Relaxed structures: SrAgTeCl

In SrAgTeCl, every Te atom was replaced by S or Se. Each began in the structure of SrAgTeCl, and the atoms and the lattice relaxed within its symmetry.

SrAgSeCl (P4/nmm), relaxed in r2SCAN:
{"group": "P4/nmm", "origin": 2, "cell": {"a": 4.512, "c": 9.579}, "sites": [["Ag", "2a", 0.25, 0.75, 0], ["Cl", "2b", 0.25, 0.75, 0.5], ["Se", "2c", 0.25, 0.25, 0.1718], ["Sr", "2c", 0.25, 0.25, 0.6923]]}

SrAgSeCl (P4/nmm), relaxed in PBEsol:
{"group": "P4/nmm", "origin": 2, "cell": {"a": 4.457, "c": 9.323}, "sites": [["Ag", "2a", 0.25, 0.75, 0], ["Cl", "2b", 0.25, 0.75, 0.5], ["Se", "2c", 0.25, 0.25, 0.1728], ["Sr", "2c", 0.25, 0.25, 0.6956]]}

SrAgSeCl (P4/nmm), held on the lattice of SrAgTeCl, relaxed in r2SCAN:
{"group": "P4/nmm", "origin": 2, "cell": {"a": 4.645, "c": 10.004}, "sites": [["Ag", "2a", 0.25, 0.75, 0], ["Cl", "2b", 0.25, 0.75, 0.5], ["Se", "2c", 0.25, 0.25, 0.1645], ["Sr", "2c", 0.25, 0.25, 0.6864]]}

SrAgSeCl (P4/nmm), held on the lattice of SrAgTeCl, relaxed in PBEsol:
{"group": "P4/nmm", "origin": 2, "cell": {"a": 4.589, "c": 9.672}, "sites": [["Ag", "2a", 0.25, 0.75, 0], ["Cl", "2b", 0.25, 0.75, 0.5], ["Se", "2c", 0.25, 0.25, 0.1642], ["Sr", "2c", 0.25, 0.25, 0.6906]]}
